Relaxed structures: Pnma CaH2(001) on F-43m InP(100)

5 cells of CaH2(001) on 6 of InP(100), with [100] along [001]; the film is strained by +0.0% and −0.3% in the plane and +0.2% along its normal. The learned potential PET-MAD placed the film on the substrate, for up to three pairs of terminations. DFT then relaxed up to 6 Å on each side of the interface, with the rest of the substrate held and the rest of the film rigid, and the same atoms of each slab alone.

The interface (60 Ca, 120 H, 48 In and 48 P atoms), relaxed in r2SCAN+rVV10:
276
Lattice="4.162 4.162 0 -12.4861 12.4861 0 0 0 56" pbc="T T F"
In -0.001 0.005 6.942
In -4.163 4.167 6.942
In -8.325 8.329 6.942
P 0.001 2.387 7.149
P 0.001 5.946 7.147
P -4.161 6.549 7.149
P -4.161 10.108 7.147
P -8.323 10.711 7.149
P -8.323 14.27 7.147
In 2.082 2.08 8.702
In -2.08 6.242 8.702
In 2.078 6.243 8.703
In -6.242 10.404 8.702
In -2.084 10.405 8.703
In -6.247 14.567 8.703
P -2.088 4.161 10.19
P 2.088 4.16 10.191
P -6.25 8.323 10.19
P -2.074 8.322 10.191
P -10.412 12.485 10.19
P -6.236 12.485 10.191
In 0 0 11.654
In -4.162 4.162 11.654
In 0 4.162 11.654
In -8.324 8.324 11.654
In -4.162 8.324 11.654
In -8.324 12.486 11.654
P 0 2.081 13.125
P -4.162 6.243 13.125
P 0 6.243 13.125
P -8.324 10.405 13.125
P -4.162 10.405 13.125
P -8.324 14.567 13.125
In -2.081 2.081 14.597
In 2.081 2.081 14.597
In -6.243 6.243 14.597
In -2.081 6.243 14.597
In -10.405 10.405 14.597
In -6.243 10.405 14.597
P -2.081 4.162 16.068
P 2.081 4.162 16.068
P -6.243 8.324 16.068
P -2.081 8.324 16.068
P -10.405 12.486 16.068
P -6.243 12.486 16.068
In 0 0 17.54
In -4.162 4.162 17.54
In 0 4.162 17.54
In -8.324 8.324 17.54
In -4.162 8.324 17.54
In -8.324 12.486 17.54
P 0 2.081 19.011
P -4.162 6.243 19.011
P 0 6.243 19.011
P -8.324 10.405 19.011
P -4.162 10.405 19.011
P -8.324 14.567 19.011
In -2.081 2.081 20.483
In 2.081 2.081 20.483
In -6.243 6.243 20.483
In -2.081 6.243 20.483
In -10.405 10.405 20.483
In -6.243 10.405 20.483
P -2.081 4.162 21.954
P 2.081 4.162 21.954
P -6.243 8.324 21.954
P -2.081 8.324 21.954
P -10.405 12.486 21.954
P -6.243 12.486 21.954
In 0 0 23.426
In -4.162 4.162 23.426
In 0 4.162 23.426
In -8.324 8.324 23.426
In -4.162 8.324 23.426
In -8.324 12.486 23.426
P -0.008 2.085 24.849
P -4.123 6.248 24.901
P -0.02 6.236 24.881
P -8.313 10.425 24.942
P -4.225 10.412 24.925
P -8.316 14.539 24.881
In -2.088 2.107 26.304
In -6.246 6.249 26.303
In -10.431 14.491 26.298
In -2.051 6.211 26.42
In -10.418 10.431 26.38
In -6.272 10.431 26.502
P 2.393 4.123 27.629
P -1.79 8.357 27.805
P -2.157 4.1 27.93
P -6.427 8.245 27.937
P -10.777 12.486 27.959
P -6.108 12.607 28.012
In -4.088 8.361 28.744
In 0.202 3.991 28.759
In -8.476 12.833 28.794
H -8.597 14.487 29.895
H 0.512 2.544 30.051
Ca 3.533 4.642 30.128
H -3.856 9.796 30.059
H 0.883 5.053 30.241
H -4.037 7.222 30.367
Ca -1.498 9.62 30.381
Ca -10.497 10.502 30.413
Ca -4.014 12.235 30.351
Ca 1.007 7.315 30.489
H -1.152 7.479 30.577
H -8.799 12.075 30.581
H -6.506 9.665 30.741
H -1.549 4.618 30.908
H -6.113 12.595 30.878
H -11.391 12.323 31.444
H -1.42 2.125 31.575
H -6.434 7.199 31.561
H -8.813 9.851 31.637
H -3.927 4.896 31.65
Ca -2.325 6.358 31.944
Ca -9.761 13.803 31.901
Ca 0.086 3.831 32.012
Ca -4.902 8.819 31.983
Ca -7.243 11.262 32.008
H 2.564 3.621 32.08
H -2.49 8.811 32.387
H -7.455 13.969 32.413
H 0.164 6.273 32.531
H -4.798 11.195 32.466
H 0.569 1.717 33.266
H -4.481 6.748 33.325
H -9.47 11.774 33.271
H -1.956 4.154 33.401
H -6.948 9.186 33.38
Ca -5.245 13.398 33.715
Ca -7.73 15.923 33.717
Ca 2.215 5.937 33.775
Ca -0.26 8.424 33.768
Ca -2.775 10.898 33.759
H -9.35 14.341 34.026
H 0.684 4.315 34.077
H -1.852 6.829 34.07
H -4.354 9.312 34.091
H -6.836 11.846 34.085
H 3.111 4.281 34.969
H 0.599 6.784 35.039
H -1.891 9.276 35.015
H -4.399 11.786 35.02
H -6.877 14.292 34.994
Ca 1.505 2.69 35.289
Ca -0.992 5.188 35.289
Ca -3.489 7.685 35.289
Ca -5.987 10.182 35.289
Ca -8.484 12.679 35.289
H -0.935 2.742 35.711
H -3.432 5.239 35.711
H -5.929 7.736 35.711
H -8.426 10.233 35.711
H -10.924 12.73 35.711
H 1.145 4.823 36.726
H -1.353 7.32 36.726
H -3.85 9.818 36.726
H -6.347 12.315 36.726
H -8.844 14.812 36.726
Ca -0.578 0.61 37.15
Ca -3.075 3.107 37.15
Ca -5.572 5.604 37.15
Ca -8.069 8.102 37.15
Ca -10.566 10.599 37.15
H 1.021 2.201 37.426
H -1.476 4.698 37.426
H -3.973 7.195 37.426
H -6.471 9.693 37.426
H -8.968 12.19 37.426
H -1.429 2.259 38.4
H -3.926 4.756 38.4
H -6.423 7.253 38.4
H -8.92 9.75 38.4
H -11.418 12.248 38.4
Ca 0.171 3.85 38.676
Ca -2.327 6.348 38.676
Ca -4.824 8.845 38.676
Ca -7.321 11.342 38.676
Ca -9.818 13.839 38.676
H 2.614 3.8 39.104
H 0.116 6.298 39.104
H -2.381 8.795 39.104
H -4.878 11.292 39.104
H -7.375 13.789 39.104
H 0.535 1.72 40.112
H -1.963 4.218 40.112
H -4.46 6.715 40.112
H -6.957 9.212 40.112
H -9.454 11.709 40.112
Ca 2.253 5.931 40.538
Ca -0.244 8.428 40.538
Ca -2.741 10.925 40.538
Ca -5.239 13.422 40.538
Ca -7.736 15.92 40.538
H 0.654 4.338 40.813
H -1.843 6.836 40.813
H -4.34 9.333 40.813
H -6.837 11.83 40.813
H -9.335 14.327 40.813
H 3.102 4.282 41.787
H 0.605 6.779 41.787
H -1.892 9.276 41.787
H -4.389 11.773 41.787
H -6.886 14.27 41.787
Ca 1.505 2.69 42.065
Ca -0.992 5.188 42.065
Ca -3.489 7.685 42.065
Ca -5.987 10.182 42.065
Ca -8.484 12.679 42.065
H -0.935 2.742 42.486
H -3.432 5.239 42.486
H -5.929 7.736 42.486
H -8.426 10.233 42.486
H -10.924 12.73 42.486
H 1.145 4.823 43.501
H -1.353 7.32 43.501
H -3.85 9.818 43.501
H -6.347 12.315 43.501
H -8.844 14.812 43.501
Ca -0.578 0.61 43.925
Ca -3.075 3.107 43.925
Ca -5.572 5.604 43.925
Ca -8.069 8.102 43.925
Ca -10.566 10.599 43.925
H 1.021 2.201 44.201
H -1.476 4.698 44.201
H -3.973 7.195 44.201
H -6.471 9.693 44.201
H -8.968 12.19 44.201
H -1.433 2.25 45.153
H -3.93 4.748 45.153
H -6.428 7.245 45.153
H -8.925 9.742 45.153
H -11.422 12.239 45.153
Ca 0.174 3.855 45.399
Ca -2.323 6.353 45.399
Ca -4.82 8.85 45.399
Ca -7.318 11.347 45.399
Ca -9.815 13.844 45.399
H 2.603 3.786 45.853
H 0.106 6.283 45.853
H -2.391 8.78 45.853
H -4.888 11.278 45.853
H -7.385 13.775 45.853
H 0.516 1.7 46.765
H -1.981 4.197 46.765
H -4.478 6.694 46.765
H -6.975 9.192 46.765
H -9.473 11.689 46.765
Ca 2.273 5.955 47.361
Ca -0.224 8.452 47.361
Ca -2.721 10.949 47.361
Ca -5.218 13.446 47.361
Ca -7.716 15.944 47.361
H 0.695 4.376 47.473
H -1.802 6.874 47.473
H -4.3 9.371 47.473
H -6.797 11.868 47.473
H -9.294 14.365 47.473
Ca 1.455 2.639 48.611
H 3.036 4.222 48.632
Ca -1.042 5.136 48.611
H 0.538 6.719 48.632
Ca -3.539 7.634 48.611
H -1.959 9.216 48.632
Ca -6.036 10.131 48.611
H -4.456 11.713 48.632
Ca -8.534 12.628 48.611
H -6.953 14.21 48.632
H -0.675 3.004 49.089
H -3.172 5.501 49.089
H -5.67 7.998 49.089
H -8.167 10.495 49.089
H -10.664 12.993 49.089

The strained slab of Pnma CaH2(001) alone (60 Ca and 120 H atoms), relaxed in r2SCAN+rVV10:
180
Lattice="4.162 4.162 0 -12.4861 12.4861 0 0 0 32" pbc="T T F"
H 1.388 5.064 6.514
H -1.108 7.562 6.515
H -3.606 10.059 6.514
H -6.103 12.556 6.514
H -8.601 15.053 6.514
H 0.954 2.133 6.947
H -1.543 4.63 6.947
H -4.041 7.128 6.947
H -6.538 9.625 6.947
H -9.035 12.122 6.947
Ca 3.537 4.716 6.992
Ca 1.039 7.213 6.991
Ca -1.458 9.71 6.991
Ca -3.955 12.208 6.991
Ca -6.453 14.704 6.991
H -1.395 2.282 8.115
H -3.892 4.779 8.115
H -6.389 7.276 8.115
H -8.887 9.773 8.115
H -11.383 12.27 8.115
Ca 0.186 3.862 8.235
Ca -2.312 6.359 8.236
Ca -4.809 8.857 8.235
Ca -7.306 11.354 8.236
Ca -9.804 13.85 8.236
H 2.6 3.779 8.822
H 0.103 6.276 8.821
H -2.395 8.773 8.822
H -4.892 11.27 8.821
H -7.39 13.768 8.821
H 0.518 1.697 9.723
H -1.98 4.194 9.724
H -4.477 6.691 9.724
H -6.974 9.189 9.724
H -9.471 11.686 9.724
Ca 2.25 5.928 10.212
Ca -0.247 8.425 10.212
Ca -2.744 10.922 10.212
Ca -5.242 13.419 10.212
Ca -7.739 15.916 10.211
H 0.644 4.321 10.426
H -1.854 6.819 10.426
H -4.351 9.316 10.426
H -6.848 11.813 10.426
H -9.345 14.31 10.426
H 3.096 4.276 11.426
H 0.599 6.773 11.426
H -1.899 9.27 11.426
H -4.396 11.767 11.426
H -6.893 14.265 11.426
Ca 1.504 2.685 11.672
Ca -0.994 5.182 11.672
Ca -3.491 7.679 11.672
Ca -5.988 10.177 11.672
Ca -8.485 12.674 11.672
H -0.936 2.736 12.094
H -3.433 5.233 12.094
H -5.931 7.731 12.094
H -8.428 10.228 12.094
H -10.925 12.725 12.094
H 1.143 4.818 13.108
H -1.354 7.315 13.108
H -3.851 9.812 13.108
H -6.349 12.31 13.108
H -8.846 14.807 13.108
Ca -0.579 0.605 13.533
Ca -3.076 3.102 13.533
Ca -5.574 5.599 13.533
Ca -8.071 8.096 13.533
Ca -10.568 10.594 13.533
H 1.02 2.196 13.808
H -1.478 4.693 13.808
H -3.975 7.19 13.808
H -6.472 9.687 13.808
H -8.969 12.185 13.808
H -1.43 2.253 14.783
H -3.928 4.751 14.783
H -6.425 7.248 14.783
H -8.922 9.745 14.783
H -11.419 12.242 14.783
Ca 0.169 3.845 15.058
Ca -2.328 6.342 15.058
Ca -4.825 8.839 15.058
Ca -7.322 11.337 15.058
Ca -9.82 13.834 15.058
H 2.612 3.795 15.486
H 0.115 6.292 15.486
H -2.382 8.79 15.486
H -4.88 11.287 15.486
H -7.377 13.784 15.486
H 0.533 1.715 16.495
H -1.964 4.212 16.495
H -4.461 6.709 16.495
H -6.958 9.207 16.495
H -9.456 11.704 16.495
Ca 2.251 5.926 16.921
Ca -0.246 8.423 16.921
Ca -2.743 10.92 16.921
Ca -5.24 13.417 16.921
Ca -7.737 15.915 16.921
H 0.653 4.333 17.195
H -1.844 6.83 17.195
H -4.342 9.328 17.195
H -6.839 11.825 17.195
H -9.336 14.322 17.195
H 3.101 4.276 18.17
H 0.604 6.773 18.17
H -1.893 9.271 18.17
H -4.391 11.768 18.17
H -6.888 14.265 18.17
Ca 1.504 2.685 18.447
Ca -0.994 5.182 18.447
Ca -3.491 7.679 18.447
Ca -5.988 10.177 18.447
Ca -8.485 12.674 18.447
H -0.936 2.736 18.869
H -3.433 5.233 18.869
H -5.931 7.731 18.869
H -8.428 10.228 18.869
H -10.925 12.725 18.869
H 1.143 4.818 19.883
H -1.354 7.315 19.883
H -3.851 9.812 19.883
H -6.349 12.31 19.883
H -8.846 14.807 19.883
Ca -0.579 0.605 20.308
Ca -3.076 3.102 20.308
Ca -5.574 5.599 20.308
Ca -8.071 8.096 20.308
Ca -10.568 10.594 20.308
H 1.02 2.196 20.583
H -1.478 4.693 20.583
H -3.975 7.19 20.583
H -6.472 9.687 20.583
H -8.969 12.185 20.583
H -1.435 2.245 21.536
H -3.932 4.742 21.536
H -6.429 7.239 21.536
H -8.926 9.737 21.536
H -11.423 12.234 21.536
Ca 0.173 3.85 21.782
Ca -2.325 6.347 21.782
Ca -4.822 8.845 21.782
Ca -7.319 11.342 21.782
Ca -9.816 13.839 21.782
H 2.602 3.781 22.235
H 0.105 6.278 22.235
H -2.393 8.775 22.235
H -4.89 11.272 22.235
H -7.387 13.77 22.235
H 0.515 1.695 23.148
H -1.983 4.192 23.148
H -4.48 6.689 23.148
H -6.977 9.187 23.148
H -9.474 11.684 23.148
Ca 2.272 5.949 23.744
Ca -0.226 8.447 23.744
Ca -2.723 10.944 23.744
Ca -5.22 13.441 23.744
Ca -7.717 15.938 23.744
H 0.693 4.371 23.856
H -1.804 6.868 23.856
H -4.301 9.366 23.856
H -6.799 11.863 23.856
H -9.296 14.36 23.856
Ca 1.454 2.634 24.994
H 3.034 4.216 25.014
Ca -1.043 5.131 24.994
H 0.537 6.713 25.014
Ca -3.541 7.628 24.994
H -1.96 9.211 25.014
Ca -6.038 10.126 24.994
H -4.458 11.708 25.014
Ca -8.535 12.623 24.994
H -6.955 14.205 25.014
H -0.677 2.998 25.471
H -3.174 5.496 25.471
H -5.671 7.993 25.471
H -8.168 10.49 25.471
H -10.665 12.987 25.471

The interface (60 Ca, 120 H, 48 In and 48 P atoms), relaxed in r2SCAN+rVV10:
276
Lattice="4.162 4.162 0 -12.4861 12.4861 0 0 0 57.6" pbc="T T F"
P 0.004 6.188 6.891
P -4.158 10.35 6.891
P -8.32 14.512 6.891
In -1.606 6.25 8.714
In 1.602 6.253 8.724
In -5.768 10.412 8.714
In -2.56 10.415 8.724
In -9.93 14.574 8.714
In -6.722 14.577 8.724
P -2.086 4.17 10.125
P 2.081 4.167 10.122
P -6.248 8.332 10.125
P -2.081 8.329 10.122
P -10.41 12.494 10.125
P -6.243 12.491 10.122
In -0.003 0.025 11.621
In -0.002 4.137 11.616
In -4.165 4.187 11.621
In -8.328 8.349 11.621
In -4.164 8.3 11.616
In -8.326 12.461 11.616
P 0 2.081 13.085
P -4.162 6.243 13.085
P 0 6.243 13.085
P -8.324 10.405 13.085
P -4.162 10.405 13.085
P -8.324 14.567 13.085
In -2.081 2.081 14.557
In 2.081 2.081 14.557
In -6.243 6.243 14.557
In -2.081 6.243 14.557
In -10.405 10.405 14.557
In -6.243 10.405 14.557
P -2.081 4.162 16.028
P 2.081 4.162 16.028
P -6.243 8.324 16.028
P -2.081 8.324 16.028
P -10.405 12.486 16.028
P -6.243 12.486 16.028
In 0 0 17.5
In -4.162 4.162 17.5
In 0 4.162 17.5
In -8.324 8.324 17.5
In -4.162 8.324 17.5
In -8.324 12.486 17.5
P 0 2.081 18.971
P -4.162 6.243 18.971
P 0 6.243 18.971
P -8.324 10.405 18.971
P -4.162 10.405 18.971
P -8.324 14.567 18.971
In -2.081 2.081 20.443
In 2.081 2.081 20.443
In -6.243 6.243 20.443
In -2.081 6.243 20.443
In -10.405 10.405 20.443
In -6.243 10.405 20.443
P -2.081 4.162 21.914
P 2.081 4.162 21.914
P -6.243 8.324 21.914
P -2.081 8.324 21.914
P -10.405 12.486 21.914
P -6.243 12.486 21.914
In 0 0 23.386
In -4.162 4.162 23.386
In 0 4.162 23.386
In -8.324 8.324 23.386
In -4.162 8.324 23.386
In -8.324 12.486 23.386
P 0 2.081 24.857
P -4.162 6.243 24.857
P 0 6.243 24.857
P -8.324 10.405 24.857
P -4.162 10.405 24.857
P -8.324 14.567 24.857
In 2.086 2.105 26.248
In -2.085 2.094 26.296
In -2.108 6.284 26.312
In -6.239 14.53 26.31
In -6.244 6.258 26.409
In -6.226 10.417 26.394
P 1.996 4.123 27.739
P -2.087 4.187 27.716
P -10.361 12.515 27.725
P -2.004 8.281 27.885
P -6.174 12.545 27.868
P -6.236 8.357 27.965
In -0.02 0.636 28.83
In 0.177 7.58 29.232
In -8.329 12.725 29.199
In -0.071 4.363 29.301
In -4.094 7.92 29.309
In -4.15 12.419 29.601
H -8.127 14.276 30.272
P -0.692 2.203 30.555
P -4.029 5.784 30.845
H -3.597 8.949 30.846
H -2.603 5.636 30.943
H -10.066 11.308 30.959
P -8.666 10.987 31.076
H 1.626 3.826 31.901
Ca -6.456 13.008 31.948
Ca -1.651 7.937 31.967
H -6.046 10.89 32.022
Ca -8.734 16.064 32.137
H -1.042 5.914 32.185
Ca -3.888 10.774 32.241
Ca 1.212 5.949 32.273
H -6.383 8.118 32.334
H -11.153 13.203 32.406
H -1.497 3.377 32.587
H -7.146 14.789 33.131
H -2.223 9.714 33.243
Ca 0.403 2.555 33.278
H 0.146 7.704 33.293
H -4.73 12.555 33.293
H 2.98 5.14 33.45
Ca -7.226 9.837 33.502
Ca -4.901 7.223 33.648
Ca -2.285 4.904 33.695
Ca -9.768 12.301 33.698
H -2.612 7.265 33.923
H -7.357 12.279 34.008
H -9.635 14.816 33.983
H -4.803 9.691 34.076
H 0.29 4.935 34.197
H -6.947 7.615 34.934
H -9.421 10.258 34.995
H -11.78 12.541 35.032
H -2.087 2.842 35.118
H -4.477 5.296 35.053
Ca 2.326 4.505 35.449
Ca -5.223 11.953 35.431
Ca -7.705 14.43 35.423
Ca -0.182 6.954 35.473
Ca -2.758 9.382 35.454
H 0.682 2.807 35.639
H -4.34 7.822 35.733
H -6.809 10.316 35.681
H -1.792 5.41 35.769
H -9.261 12.856 35.761
H 0.647 5.296 36.726
H -1.868 7.793 36.681
H -4.37 10.301 36.683
H -6.841 12.784 36.683
H -9.346 15.29 36.689
Ca -0.956 3.704 36.962
Ca -3.453 6.201 36.962
Ca -5.951 8.699 36.962
Ca -8.448 11.196 36.962
Ca -10.945 13.693 36.962
H -0.899 1.258 37.384
H -3.396 3.755 37.384
H -5.893 6.253 37.384
H -8.39 8.75 37.384
H -10.887 11.247 37.384
H 1.181 3.34 38.399
H -1.317 5.837 38.399
H -3.814 8.334 38.399
H -6.311 10.832 38.399
H -8.808 13.329 38.399
Ca 1.123 5.786 38.823
Ca -1.374 8.283 38.823
Ca -3.871 10.78 38.823
Ca -6.368 13.278 38.823
Ca -8.866 15.775 38.823
H -1.44 3.215 39.099
H -3.937 5.712 39.099
H -6.434 8.209 39.099
H -8.932 10.707 39.099
H -11.429 13.204 39.099
H 2.769 4.937 40.073
H 0.272 7.435 40.073
H -2.225 9.932 40.073
H -4.722 12.429 40.073
H -7.22 14.926 40.073
Ca 0.207 2.367 40.349
Ca -2.29 4.864 40.349
Ca -4.788 7.362 40.349
Ca -7.285 9.859 40.349
Ca -9.782 12.356 40.349
H 0.152 4.814 40.777
H -2.345 7.312 40.777
H -4.842 9.809 40.777
H -7.339 12.306 40.777
H -9.836 14.803 40.777
H -1.926 2.734 41.785
H -4.424 5.231 41.785
H -6.921 7.729 41.785
H -9.418 10.226 41.785
H -11.915 12.723 41.785
Ca 2.289 4.448 42.211
Ca -0.208 6.945 42.211
Ca -2.705 9.442 42.211
Ca -5.203 11.939 42.211
Ca -7.7 14.436 42.211
H 0.69 2.855 42.486
H -1.807 5.352 42.486
H -4.304 7.849 42.486
H -6.801 10.347 42.486
H -9.298 12.844 42.486
H 0.641 5.295 43.461
H -1.856 7.793 43.461
H -4.353 10.29 43.461
H -6.85 12.787 43.461
H -9.348 15.284 43.461
Ca -0.956 3.704 43.737
Ca -3.453 6.201 43.737
Ca -5.951 8.699 43.737
Ca -8.448 11.196 43.737
Ca -10.945 13.693 43.737
H -0.899 1.258 44.159
H -3.396 3.755 44.159
H -5.893 6.253 44.159
H -8.39 8.75 44.159
H -10.887 11.247 44.159
H 1.181 3.34 45.174
H -1.317 5.837 45.174
H -3.814 8.334 45.174
H -6.311 10.832 45.174
H -8.808 13.329 45.174
Ca 1.123 5.786 45.598
Ca -1.374 8.283 45.598
Ca -3.871 10.78 45.598
Ca -6.368 13.278 45.598
Ca -8.866 15.775 45.598
H -1.44 3.215 45.874
H -3.937 5.712 45.874
H -6.434 8.209 45.874
H -8.932 10.707 45.874
H -11.429 13.204 45.874
H 2.765 4.929 46.826
H 0.268 7.426 46.826
H -2.229 9.924 46.826
H -4.726 12.421 46.826
H -7.224 14.918 46.826
Ca 0.21 2.372 47.072
Ca -2.287 4.869 47.072
Ca -4.784 7.367 47.072
Ca -7.281 9.864 47.072
Ca -9.779 12.361 47.072
H 0.142 4.8 47.526
H -2.355 7.297 47.526
H -4.852 9.794 47.526
H -7.349 12.292 47.526
H -9.847 14.789 47.526
H -1.945 2.714 48.438
H -4.442 5.211 48.438
H -6.939 7.708 48.438
H -9.437 10.206 48.438
H -11.934 12.703 48.438
Ca 2.309 4.471 49.034
Ca -0.188 6.969 49.034
Ca -2.685 9.466 49.034
Ca -5.182 11.963 49.034
Ca -7.68 14.46 49.034
H 0.731 2.893 49.147
H -1.767 5.39 49.147
H -4.264 7.888 49.147
H -6.761 10.385 49.147
H -9.258 12.882 49.147
Ca -1.006 3.653 50.284
H 0.574 5.235 50.305
Ca -3.503 6.15 50.284
H -1.923 7.733 50.305
Ca -6 8.648 50.284
H -4.42 10.23 50.305
Ca -8.497 11.145 50.284
H -6.917 12.727 50.305
Ca -10.995 13.642 50.284
H -9.414 15.224 50.305
H -0.639 1.521 50.762
H -3.136 4.018 50.762
H -5.633 6.515 50.762
H -8.131 9.012 50.762
H -10.628 11.509 50.762
